Relaxed structures from a DFT study of these cases:
- the reaction Ti(hfac)* + Hhfac(g) → Ti(hfac)2* + H* (on O) at a top Ti atom (originally bonded to 5 O) on bare rutile TiO2(110)
- a top Ti atom (originally bonded to 5 O) carrying 1 hfac (the surface has 1 H on its O atoms) on bare rutile TiO2(110)
- a top Ti atom (originally bonded to 5 O) carrying 2 hfac (the surface has 2 H on its O atoms) on bare rutile TiO2(110)

They can include metastable forms and reference structures, such as a clean host or a free molecule. Learned potentials proposed many of the starting structures, and made any amorphous part.

A slab (C10F12H16O82Ti36), relaxed in r2SCAN+rVV10 with the first 54 atoms held:
156
Lattice="10.9719 0 0 3.3121 10.4601 0 0 0 30" pbc="T T F"
H 0.693 0.504 6
H 3.074 2.247 6
H 5.455 3.991 6
H 7.835 5.734 6
H 10.216 7.477 6
H 12.597 9.221 6
H 6.201 1.511 6.433
O 2.484 1.582 6.391
O 4.865 3.325 6.391
H 8.581 3.255 6.433
H 10.962 4.998 6.433
O 7.245 5.068 6.391
H 2.371 6.741 6.433
O 9.626 6.812 6.391
H 4.751 8.485 6.433
O 12.007 8.555 6.391
H 7.132 10.228 6.433
O 3.415 10.299 6.391
O 6.676 0.872 7.001
O 9.057 2.615 7.001
O 11.438 4.358 7.001
O 2.846 6.102 7.001
O 5.227 7.845 7.001
O 7.608 9.588 7.001
Ti 0 0 8.27
Ti 5.486 0 8.27
O 9.032 0.152 8.27
O 4.321 1.591 8.27
Ti 2.381 1.743 8.27
Ti 7.867 1.743 8.27
O 11.413 1.895 8.27
O 6.701 3.335 8.27
Ti 4.761 3.487 8.27
Ti 10.247 3.487 8.27
O 2.821 3.639 8.27
O 9.082 5.078 8.27
Ti 1.656 5.23 8.27
Ti 7.142 5.23 8.27
O 5.202 5.382 8.27
O 11.463 6.821 8.27
Ti 4.037 6.973 8.27
Ti 9.523 6.973 8.27
O 7.583 7.125 8.27
O 2.871 8.565 8.27
Ti 6.417 8.717 8.27
Ti 11.903 8.717 8.27
O 9.963 8.869 8.27
O 5.252 10.308 8.27
O 6.676 0.872 9.538
O 9.057 2.615 9.538
O 11.438 4.358 9.538
O 2.846 6.102 9.538
O 5.227 7.845 9.538
O 7.608 9.588 9.538
O 2.402 1.732 10.299
O 4.779 3.472 10.298
O 7.147 5.207 10.294
O 9.543 6.963 10.29
O 11.94 8.718 10.293
O 3.336 10.454 10.297
Ti 8.341 6.056 11.44
Ti 10.77 7.844 11.44
O 8.643 0.707 11.549
O 11.006 2.457 11.544
O 2.42 4.206 11.529
Ti 5.905 4.291 11.467
O 9.507 4.518 11.541
O 4.803 5.934 11.534
O 11.885 6.259 11.535
O 7.188 7.668 11.523
O 3.299 7.994 11.545
O 9.568 9.409 11.529
Ti 13.199 9.618 11.469
O 5.683 9.721 11.541
Ti 1.279 0.915 11.607
Ti 6.704 0.857 11.639
O 4.757 1.009 11.556
Ti 3.538 2.535 11.609
Ti 9.076 2.595 11.639
O 7.121 2.761 11.561
Ti 11.462 4.341 11.615
Ti 2.874 6.072 11.576
Ti 5.259 7.852 11.577
Ti 7.641 9.571 11.613
O 2.397 1.737 12.805
O 7.171 5.231 12.824
O 9.537 6.968 12.826
O 11.904 8.705 12.824
O 4.758 3.493 12.87
O 3.347 10.441 12.872
O 6.696 0.84 13.516
O 9.073 2.621 13.517
O 11.46 4.365 13.514
O 2.851 6.083 13.508
O 5.258 7.837 13.508
O 7.623 9.554 13.514
Ti 7.108 5.226 14.611
Ti 9.54 6.963 14.606
Ti 11.971 8.703 14.612
Ti 0.061 0.064 14.749
Ti 4.733 3.408 14.746
Ti 4.052 6.963 14.664
O 5.24 5.414 14.822
O 2.867 8.513 14.82
O 9.09 0.113 14.891
O 4.287 1.594 14.9
O 11.481 1.872 14.904
O 6.676 3.354 14.889
Ti 10.183 3.485 14.942
O 9.062 5.113 14.928
Ti 12.527 5.146 14.922
O 11.465 6.837 14.938
O 7.614 7.087 14.944
Ti 6.553 8.778 14.921
O 10.019 8.812 14.932
Ti 8.897 10.439 14.94
Ti 7.882 1.733 14.961
O 2.782 3.541 15.013
O 5.326 10.383 15.014
Ti 2.404 1.731 15.549
O 11.384 4.393 16.043
O 7.696 9.531 16.04
O 6.7 0.867 16.057
O 9.064 2.599 16.058
O 2.909 6.059 16.092
O 5.197 7.867 16.092
H 3.39 5.485 16.705
H 4.718 8.444 16.703
O 4.688 3.689 16.823
O 3.404 10.244 16.826
O 3.431 1.175 17.246
O 1.387 2.281 17.245
F 7.084 4.887 17.294
F 11.992 9.048 17.29
C 10.384 0.182 17.813
C 5.37 3.308 17.814
C 4.282 1.144 18.15
C 11.517 2.322 18.156
C 6.37 4.36 18.323
C 12.667 9.618 18.323
C 10.54 1.371 18.498
C 5.24 2.114 18.495
F 1.632 4.363 18.735
F 6.545 9.548 18.743
F 10.443 4.295 18.933
F 5.704 5.374 18.89
F 8.712 9.631 18.855
C 11.571 3.585 19.047
F 13.3 8.625 18.962
C 7.584 10.329 19.024
F 11.761 10.142 19.146
F 7.244 3.881 19.205
H 9.895 1.588 19.336
H 5.889 1.908 19.333
F 4.195 0.208 20.326
F 11.698 3.227 20.34

A slab (C10F12H16O82Ti36), relaxed in r2SCAN+rVV10 with the first 54 atoms held:
156
Lattice="10.9719 0 0 3.3121 10.4601 0 0 0 30" pbc="T T F"
H 0.693 0.504 6
H 3.074 2.247 6
H 5.455 3.991 6
H 7.835 5.734 6
H 10.216 7.477 6
H 12.597 9.221 6
H 6.201 1.511 6.433
O 2.484 1.582 6.391
O 4.865 3.325 6.391
H 8.581 3.255 6.433
H 10.962 4.998 6.433
O 7.245 5.068 6.391
H 2.371 6.741 6.433
O 9.626 6.812 6.391
H 4.751 8.485 6.433
O 12.007 8.555 6.391
H 7.132 10.228 6.433
O 3.415 10.299 6.391
O 6.676 0.872 7.001
O 9.057 2.615 7.001
O 11.438 4.358 7.001
O 2.846 6.102 7.001
O 5.227 7.845 7.001
O 7.608 9.588 7.001
Ti 0 0 8.27
Ti 5.486 0 8.27
O 9.032 0.152 8.27
O 4.321 1.591 8.27
Ti 2.381 1.743 8.27
Ti 7.867 1.743 8.27
O 11.413 1.895 8.27
O 6.701 3.335 8.27
Ti 4.761 3.487 8.27
Ti 10.247 3.487 8.27
O 2.821 3.639 8.27
O 9.082 5.078 8.27
Ti 1.656 5.23 8.27
Ti 7.142 5.23 8.27
O 5.202 5.382 8.27
O 11.463 6.821 8.27
Ti 4.037 6.973 8.27
Ti 9.523 6.973 8.27
O 7.583 7.125 8.27
O 2.871 8.565 8.27
Ti 6.417 8.717 8.27
Ti 11.903 8.717 8.27
O 9.963 8.869 8.27
O 5.252 10.308 8.27
O 6.676 0.872 9.538
O 9.057 2.615 9.538
O 11.438 4.358 9.538
O 2.846 6.102 9.538
O 5.227 7.845 9.538
O 7.608 9.588 9.538
O 2.401 1.734 10.299
O 4.778 3.473 10.298
O 7.146 5.207 10.294
O 9.543 6.963 10.29
O 11.939 8.719 10.293
O 3.335 10.454 10.298
Ti 8.331 6.067 11.44
Ti 10.755 7.861 11.44
O 8.642 0.707 11.549
O 11.006 2.458 11.544
O 2.42 4.208 11.529
Ti 5.894 4.302 11.469
O 9.507 4.52 11.542
O 4.803 5.935 11.535
O 11.886 6.26 11.536
O 7.188 7.669 11.523
O 3.299 7.995 11.546
O 9.567 9.41 11.529
Ti 13.191 9.626 11.469
O 5.682 9.722 11.541
Ti 1.272 0.924 11.607
Ti 6.696 0.867 11.637
O 4.756 1.011 11.556
Ti 3.529 2.545 11.61
Ti 9.068 2.599 11.638
O 7.121 2.762 11.561
Ti 11.449 4.348 11.615
Ti 2.857 6.076 11.577
Ti 5.248 7.851 11.577
Ti 7.627 9.579 11.615
O 2.395 1.739 12.805
O 7.17 5.231 12.825
O 9.536 6.969 12.825
O 11.903 8.706 12.824
O 4.756 3.493 12.872
O 3.347 10.443 12.873
O 6.695 0.841 13.516
O 9.074 2.619 13.516
O 11.46 4.364 13.514
O 2.851 6.083 13.508
O 5.258 7.839 13.508
O 7.621 9.556 13.514
Ti 7.108 5.225 14.613
Ti 9.538 6.964 14.605
Ti 11.971 8.702 14.612
Ti 0.064 0.061 14.749
Ti 4.734 3.405 14.749
Ti 4.054 6.962 14.664
O 5.239 5.414 14.822
O 2.868 8.513 14.818
O 9.092 0.112 14.894
O 4.286 1.594 14.909
O 11.481 1.872 14.913
O 6.676 3.353 14.888
Ti 10.183 3.486 14.941
O 9.062 5.114 14.925
Ti 12.527 5.147 14.921
O 11.466 6.837 14.938
O 7.614 7.089 14.944
Ti 6.552 8.779 14.922
O 10.018 8.812 14.932
Ti 8.896 10.44 14.94
Ti 7.885 1.731 14.959
O 2.78 3.54 15.022
O 5.327 10.386 15.019
Ti 2.397 1.734 15.564
O 11.382 4.394 16.041
O 7.695 9.533 16.04
O 6.704 0.864 16.056
O 9.062 2.603 16.056
O 2.908 6.06 16.092
O 5.196 7.868 16.092
H 3.389 5.484 16.704
H 4.713 8.446 16.701
O 4.698 3.695 16.827
O 3.412 10.231 16.829
O 3.427 1.183 17.26
O 1.374 2.286 17.26
F 7.091 4.901 17.272
F 11.992 9.027 17.284
C 10.376 0.169 17.805
C 5.397 3.298 17.802
C 4.301 1.137 18.141
C 11.47 2.332 18.14
C 6.416 4.334 18.309
C 12.672 9.593 18.317
C 10.501 1.371 18.474
C 5.272 2.098 18.473
F 1.543 4.389 18.742
F 6.569 9.542 18.749
F 10.345 4.32 18.799
F 8.74 9.609 18.793
F 5.774 5.326 18.938
F 13.319 8.6 18.941
C 11.464 3.616 19.003
C 7.622 10.313 19.004
F 7.324 3.824 19.138
F 11.769 10.101 19.152
H 9.833 1.591 19.294
H 5.942 1.876 19.29
F 4.279 0.18 20.311
F 11.504 3.29 20.31

A slab (C10F12H16O82Ti36), relaxed in r2SCAN+rVV10 with the first 54 atoms held:
156
Lattice="10.9719 0 0 3.3121 10.4601 0 0 0 30" pbc="T T F"
H 0.693 0.504 6
H 3.074 2.247 6
H 5.455 3.991 6
H 7.835 5.734 6
H 10.216 7.477 6
H 12.597 9.221 6
H 6.201 1.511 6.433
O 2.484 1.582 6.391
O 4.865 3.325 6.391
H 8.581 3.255 6.433
H 10.962 4.998 6.433
O 7.245 5.068 6.391
H 2.371 6.741 6.433
O 9.626 6.812 6.391
H 4.751 8.485 6.433
O 12.007 8.555 6.391
H 7.132 10.228 6.433
O 3.415 10.299 6.391
O 6.676 0.872 7.001
O 9.057 2.615 7.001
O 11.438 4.358 7.001
O 2.846 6.102 7.001
O 5.227 7.845 7.001
O 7.608 9.588 7.001
Ti 0 0 8.27
Ti 5.486 0 8.27
O 9.032 0.152 8.27
O 4.321 1.591 8.27
Ti 2.381 1.743 8.27
Ti 7.867 1.743 8.27
O 11.413 1.895 8.27
O 6.701 3.335 8.27
Ti 4.761 3.487 8.27
Ti 10.247 3.487 8.27
O 2.821 3.639 8.27
O 9.082 5.078 8.27
Ti 1.656 5.23 8.27
Ti 7.142 5.23 8.27
O 5.202 5.382 8.27
O 11.463 6.821 8.27
Ti 4.037 6.973 8.27
Ti 9.523 6.973 8.27
O 7.583 7.125 8.27
O 2.871 8.565 8.27
Ti 6.417 8.717 8.27
Ti 11.903 8.717 8.27
O 9.963 8.869 8.27
O 5.252 10.308 8.27
O 6.676 0.872 9.538
O 9.057 2.615 9.538
O 11.438 4.358 9.538
O 2.846 6.102 9.538
O 5.227 7.845 9.538
O 7.608 9.588 9.538
O 2.395 1.732 10.3
O 4.778 3.479 10.297
O 7.143 5.209 10.294
O 9.539 6.965 10.287
O 11.946 8.724 10.294
O 3.332 10.456 10.302
Ti 8.33 6.074 11.438
Ti 10.771 7.846 11.43
O 4.762 1.016 11.548
O 2.414 4.201 11.536
Ti 5.896 4.305 11.465
O 9.505 4.52 11.538
O 11.878 6.261 11.538
O 7.182 7.667 11.535
Ti 5.235 7.854 11.541
O 9.572 9.417 11.529
Ti 13.19 9.64 11.478
O 5.679 9.722 11.541
O 8.638 0.709 11.553
Ti 1.276 0.912 11.622
Ti 6.69 0.863 11.568
Ti 3.523 2.546 11.598
O 11.003 2.459 11.553
O 7.116 2.76 11.556
Ti 11.458 4.34 11.581
O 4.812 5.943 11.557
O 3.304 7.999 11.559
Ti 9.067 2.61 11.656
Ti 2.866 6.083 11.676
Ti 7.631 9.571 11.669
O 2.407 1.729 12.806
O 7.18 5.226 12.828
O 9.533 6.976 12.815
O 11.897 8.707 12.824
O 4.758 3.489 12.869
O 3.347 10.442 12.884
O 6.685 0.847 13.512
O 9.061 2.627 13.524
O 11.449 4.374 13.511
O 2.843 6.078 13.523
O 5.253 7.879 13.527
O 7.611 9.571 13.524
Ti 7.129 5.211 14.612
Ti 9.532 6.979 14.592
Ti 11.942 8.731 14.607
Ti 4.702 3.511 14.732
Ti 0.044 0.103 14.774
Ti 5.591 0.07 14.839
O 5.233 5.391 14.8
O 9.073 0.128 14.861
O 4.287 1.584 14.924
O 11.496 1.885 14.878
O 6.678 3.359 14.901
O 9.066 5.116 14.925
Ti 12.518 5.178 14.871
O 11.459 6.848 14.94
Ti 4.069 7.051 14.872
O 2.839 8.521 14.854
Ti 6.378 8.677 14.887
O 9.994 8.821 14.943
Ti 7.884 1.771 14.97
O 2.79 3.547 14.991
Ti 10.216 3.493 14.952
O 7.625 7.096 14.955
O 5.337 10.389 15.056
Ti 2.456 1.723 15.561
O 6.688 0.859 16.037
O 11.399 4.4 16.033
O 5.235 7.834 16.024
O 9.078 2.597 16.067
O 2.893 6.044 16.122
O 7.699 9.503 16.111
O 4.668 3.719 16.824
H 3.321 5.453 16.758
H 8.131 8.955 16.772
O 14.254 10.387 16.813
O 1.436 2.296 17.217
F 7.076 4.97 17.242
O 3.489 1.199 17.308
F 11.986 9.145 17.374
C 10.353 0.321 17.845
C 5.373 3.391 17.817
C 4.331 1.224 18.218
C 11.624 2.377 18.181
C 6.347 4.483 18.287
C 12.573 9.833 18.38
C 5.276 2.217 18.536
C 10.631 1.473 18.57
F 1.866 4.362 18.688
F 5.658 5.516 18.786
F 8.688 9.626 18.794
F 8.297 0.025 19.037
F 10.687 4.414 18.978
F 6.531 9.731 19.002
C 11.777 3.642 19.053
C 7.651 10.432 19.127
F 7.216 4.067 19.206
F 13.109 8.932 19.211
H 10.044 1.702 19.447
H 5.928 2.052 19.38
F 11.94 3.294 20.344
F 4.496 0.301 20.416
